Relaxed structures from a DFT study of these cases:
- Hf in place of one Ni atom in the top plane of the Ni-terminated δ-Ni2Si(100) surface; axes b < a < c
- Hf in place of one Ni atom 0.7 Å below the Ni-terminated δ-Ni2Si(100) surface; axes b < a < c
- Hf in place of one Ni atom 3.8 Å below the Ni-terminated δ-Ni2Si(100) surface; axes b < a < c
- Hf in place of one Ni atom 4.4 Å below the Ni-terminated δ-Ni2Si(100) surface; axes b < a < c

They can include metastable forms, forms that only their symmetry keeps from distorting, and reference structures, such as a clean host or a free molecule. Many lattices were held, and may come from another functional. Learned potentials proposed many of the starting structures, and made any amorphous part.

A slab (1 Hf, 39 Ni and 20 Si atoms), relaxed in rev-vdW-DF2 with the first 24 atoms held:
60
Lattice="7.9554 0 0 -3.4654 6.5672 0 0 0 25.6" pbc="T T F"
Ni 0.833 1.489 5.5
Ni -0.9 4.773 5.5
Ni 3.056 2.662 6.145
Ni 1.323 5.945 6.145
Si 6.811 0.446 6.372
Si 5.078 3.729 6.372
Si 2.833 0.446 6.732
Si 1.101 3.729 6.732
Ni -0.922 2.662 6.958
Ni -2.655 5.945 6.958
Ni 4.811 1.489 7.603
Ni 3.078 4.773 7.603
Ni 1.412 1.794 8.006
Ni -0.321 5.078 8.006
Ni 7.145 0.622 8.652
Ni 5.412 3.905 8.652
Si 3.39 2.838 8.878
Si 1.657 6.122 8.878
Si -0.588 2.838 9.238
Si -2.321 6.122 9.238
Ni 3.167 0.622 9.464
Ni 1.434 3.905 9.464
Ni 5.39 1.794 10.109
Ni 3.657 5.078 10.109
Ni 0.814 1.479 10.534
Ni -0.918 4.762 10.534
Ni 3.051 2.659 11.133
Ni 1.319 5.942 11.133
Si 6.802 0.441 11.408
Si 5.069 3.724 11.408
Si 2.823 0.44 11.738
Si 1.086 3.721 11.746
Ni -0.923 2.661 12.019
Ni -2.659 5.943 12.028
Ni 4.787 1.476 12.601
Ni 3.051 4.757 12.583
Ni 1.425 1.784 13.023
Ni -0.322 5.094 13.023
Ni 7.144 0.638 13.674
Ni 5.426 3.894 13.676
Si 3.39 2.837 13.936
Si 1.657 6.121 13.936
Si -0.608 2.826 14.311
Si -2.323 6.12 14.322
Ni 3.161 0.618 14.516
Ni 1.409 3.891 14.488
Ni 3.619 5.058 14.997
Ni 5.346 1.769 15.132
Ni 0.912 1.576 15.548
Ni -0.781 4.789 15.547
Ni 3.096 2.616 16.206
Ni 1.311 6.004 16.207
Si 6.869 0.4 16.521
Si 5.073 3.801 16.508
Ni -2.65 5.946 16.676
Si 2.735 0.391 16.838
Ni -0.932 2.657 16.8
Si 1.142 3.75 16.853
Ni 3.105 4.783 17.399
Hf 4.862 1.52 17.824

A slab (1 Hf, 39 Ni and 20 Si atoms), relaxed in rev-vdW-DF2 with the first 24 atoms held:
60
Lattice="7.9554 0 0 -3.4654 6.5672 0 0 0 25.6" pbc="T T F"
Ni 0.833 1.489 5.5
Ni -0.9 4.773 5.5
Ni 3.056 2.662 6.145
Ni 1.323 5.945 6.145
Si 6.811 0.446 6.372
Si 5.078 3.729 6.372
Si 2.833 0.446 6.732
Si 1.101 3.729 6.732
Ni -0.922 2.662 6.958
Ni -2.655 5.945 6.958
Ni 4.811 1.489 7.603
Ni 3.078 4.773 7.603
Ni 1.412 1.794 8.006
Ni -0.321 5.078 8.006
Ni 7.145 0.622 8.652
Ni 5.412 3.905 8.652
Si 3.39 2.838 8.878
Si 1.657 6.122 8.878
Si -0.588 2.838 9.238
Si -2.321 6.122 9.238
Ni 3.167 0.622 9.464
Ni 1.434 3.905 9.464
Ni 5.39 1.794 10.109
Ni 3.657 5.078 10.109
Ni 0.812 1.499 10.534
Ni -0.914 4.746 10.517
Ni 3.051 2.666 11.147
Ni 1.321 5.948 11.137
Si 6.807 0.452 11.397
Si 5.086 3.717 11.415
Si 2.814 0.455 11.717
Si 1.097 3.717 11.767
Ni -2.66 5.942 11.982
Ni -0.908 2.656 12.076
Ni 4.785 1.474 12.617
Ni 3.075 4.781 12.583
Ni -0.344 5.117 12.953
Ni 1.386 1.72 13.053
Ni 7.099 0.599 13.681
Ni 5.437 3.877 13.684
Si 3.403 2.833 13.878
Si 1.6 6.114 13.892
Ni 1.397 3.858 14.335
Si -2.351 6.095 14.258
Si -0.656 2.723 14.435
Ni 3.091 0.617 14.6
Ni 3.628 5.067 15.04
Ni 5.249 1.746 15.164
Ni -0.72 4.787 15.348
Ni 0.856 1.407 15.731
Ni 2.926 2.782 16.07
Ni 1.337 5.848 16.106
Si 6.849 0.427 16.486
Si 0.942 3.7 16.743
Ni -1.152 2.785 16.826
Si 3.162 0.709 16.979
Hf -2.355 5.427 17.003
Ni 3.139 4.806 17.433
Si 4.6 2.966 17.608
Ni 5.222 0.878 17.921

A slab (1 Hf, 39 Ni and 20 Si atoms), relaxed in rev-vdW-DF2 with the first 24 atoms held:
60
Lattice="7.9554 0 0 -3.4654 6.5672 0 0 0 25.6" pbc="T T F"
Ni 0.833 1.489 5.5
Ni -0.9 4.773 5.5
Ni 3.056 2.662 6.145
Ni 1.323 5.945 6.145
Si 6.811 0.446 6.372
Si 5.078 3.729 6.372
Si 2.833 0.446 6.732
Si 1.101 3.729 6.732
Ni -0.922 2.662 6.958
Ni -2.655 5.945 6.958
Ni 4.811 1.489 7.603
Ni 3.078 4.773 7.603
Ni 1.412 1.794 8.006
Ni -0.321 5.078 8.006
Ni 7.145 0.622 8.652
Ni 5.412 3.905 8.652
Si 3.39 2.838 8.878
Si 1.657 6.122 8.878
Si -0.588 2.838 9.238
Si -2.321 6.122 9.238
Ni 3.167 0.622 9.464
Ni 1.434 3.905 9.464
Ni 5.39 1.794 10.109
Ni 3.657 5.078 10.109
Ni 0.824 1.5 10.529
Ni -0.882 4.766 10.529
Ni 1.33 5.947 11.136
Ni 3.062 2.668 11.153
Si 5.098 3.728 11.337
Si 6.81 0.461 11.416
Si 2.839 0.447 11.749
Si 1.106 3.731 11.755
Ni -2.647 5.96 11.949
Ni -0.898 2.669 12.046
Ni 4.812 1.465 12.589
Ni 3.069 4.801 12.589
Ni 1.414 1.788 13.036
Ni -0.306 5.081 13.057
Ni 5.437 3.925 13.556
Ni 7.143 0.661 13.723
Si 3.406 2.855 13.878
Si 1.678 6.128 13.926
Si -2.309 6.122 14.206
Si -0.611 2.898 14.396
Ni 3.152 0.613 14.501
Ni 1.443 3.883 14.471
Ni 5.306 1.929 15.019
Ni 3.788 5.025 15.044
Ni 0.899 1.396 15.606
Ni -1.177 4.874 15.756
Ni 3.048 2.692 16.136
Ni 1.163 5.783 16.111
Si 6.59 0.422 16.255
Si 2.914 0.505 16.83
Ni -0.908 2.588 16.802
Si 1.069 3.618 16.825
Si 5.004 3.638 16.878
Ni 4.877 1.399 17.403
Ni 3.026 4.869 17.354
Hf -2.822 6.18 17.688

A slab (1 Hf, 39 Ni and 20 Si atoms), relaxed in rev-vdW-DF2 with the first 24 atoms held:
60
Lattice="7.9554 0 0 -3.4654 6.5672 0 0 0 25.6" pbc="T T F"
Ni 0.833 1.489 5.5
Ni -0.9 4.773 5.5
Ni 3.056 2.662 6.145
Ni 1.323 5.945 6.145
Si 6.811 0.446 6.372
Si 5.078 3.729 6.372
Si 2.833 0.446 6.732
Si 1.101 3.729 6.732
Ni -0.922 2.662 6.958
Ni -2.655 5.945 6.958
Ni 4.811 1.489 7.603
Ni 3.078 4.773 7.603
Ni 1.412 1.794 8.006
Ni -0.321 5.078 8.006
Ni 7.145 0.622 8.652
Ni 5.412 3.905 8.652
Si 3.39 2.838 8.878
Si 1.657 6.122 8.878
Si -0.588 2.838 9.238
Si -2.321 6.122 9.238
Ni 3.167 0.622 9.464
Ni 1.434 3.905 9.464
Ni 5.39 1.794 10.109
Ni 3.657 5.078 10.109
Ni 0.845 1.496 10.51
Ni -0.877 4.785 10.54
Ni 1.361 5.965 11.144
Ni 3.05 2.659 11.177
Si 6.861 0.473 11.296
Si 5.101 3.741 11.293
Si 2.852 0.422 11.744
Si 1.091 3.758 11.743
Ni -0.931 2.717 12.074
Ni -2.614 5.908 12.074
Ni 4.835 1.512 12.615
Ni 3.111 4.779 12.615
Ni 1.318 1.746 12.951
Ni -0.304 5.087 13.074
Ni 7.158 0.629 13.498
Si 3.127 2.699 13.71
Si 1.725 6.156 13.938
Hf 5.38 3.888 14.032
Ni 3.309 0.624 14.537
Si -0.318 2.675 14.463
Ni 1.517 4.02 14.537
Si -2.303 6.437 14.463
Ni 5.638 1.562 15.154
Ni 3.606 5.414 15.154
Ni -0.665 4.895 15.637
Ni 1.391 1.783 15.7
Ni 3.553 2.924 15.955
Ni 1.44 6.006 16.337
Ni -0.658 2.673 16.775
Ni -2.496 6.156 16.774
Si 3.055 0.655 16.887
Si 1.4 3.792 16.888
Si 5.404 3.9 17.043
Si 6.865 0.473 17.104
Ni 4.991 1.696 17.529
Ni 3.352 4.804 17.529

A slab (1 Hf, 39 Ni and 20 Si atoms), relaxed in rev-vdW-DF2 with the first 24 atoms held:
60
Lattice="7.9554 0 0 -3.4654 6.5672 0 0 0 25.6" pbc="T T F"
Ni 0.833 1.489 5.5
Ni -0.9 4.773 5.5
Ni 3.056 2.662 6.145
Ni 1.323 5.945 6.145
Si 6.811 0.446 6.372
Si 5.078 3.729 6.372
Si 2.833 0.446 6.732
Si 1.101 3.729 6.732
Ni -0.922 2.662 6.958
Ni -2.655 5.945 6.958
Ni 4.811 1.489 7.603
Ni 3.078 4.773 7.603
Ni 1.412 1.794 8.006
Ni -0.321 5.078 8.006
Ni 7.145 0.622 8.652
Ni 5.412 3.905 8.652
Si 3.39 2.838 8.878
Si 1.657 6.122 8.878
Si -0.588 2.838 9.238
Si -2.321 6.122 9.238
Ni 3.167 0.622 9.464
Ni 1.434 3.905 9.464
Ni 5.39 1.794 10.109
Ni 3.657 5.078 10.109
Ni 0.704 1.421 10.611
Ni -0.984 4.728 10.574
Ni 3.089 2.68 11.121
Ni 1.236 5.9 11.117
Si 6.681 0.377 11.542
Si 2.706 0.512 11.635
Si 1.083 3.587 11.635
Si 5.054 3.716 11.55
Ni -0.969 2.618 12.178
Ni -2.718 5.931 12.178
Ni 4.647 1.328 12.756
Ni 2.852 4.729 12.757
Ni 1.461 1.822 13.144
Hf -0.321 5.078 13.284
Ni 7.19 0.645 13.787
Ni 5.364 3.88 13.819
Si 3.343 2.814 14.161
Si 1.839 6.219 14.375
Si -0.674 2.739 14.613
Si -2.451 6.106 14.614
Ni 3.111 0.596 14.811
Ni 1.381 3.874 14.811
Ni 5.294 1.804 15.272
Ni 3.609 4.995 15.272
Ni 0.92 1.535 15.774
Ni -0.947 4.747 15.907
Ni 3.036 2.651 16.412
Ni 1.18 5.87 16.496
Ni -0.975 2.556 16.998
Ni -2.772 5.96 16.998
Si 2.735 0.458 17.122
Si 1.056 3.641 17.122
Si 4.999 3.687 17.144
Si 6.615 0.341 17.185
Ni 4.723 1.468 17.712
Ni 3.011 4.711 17.713
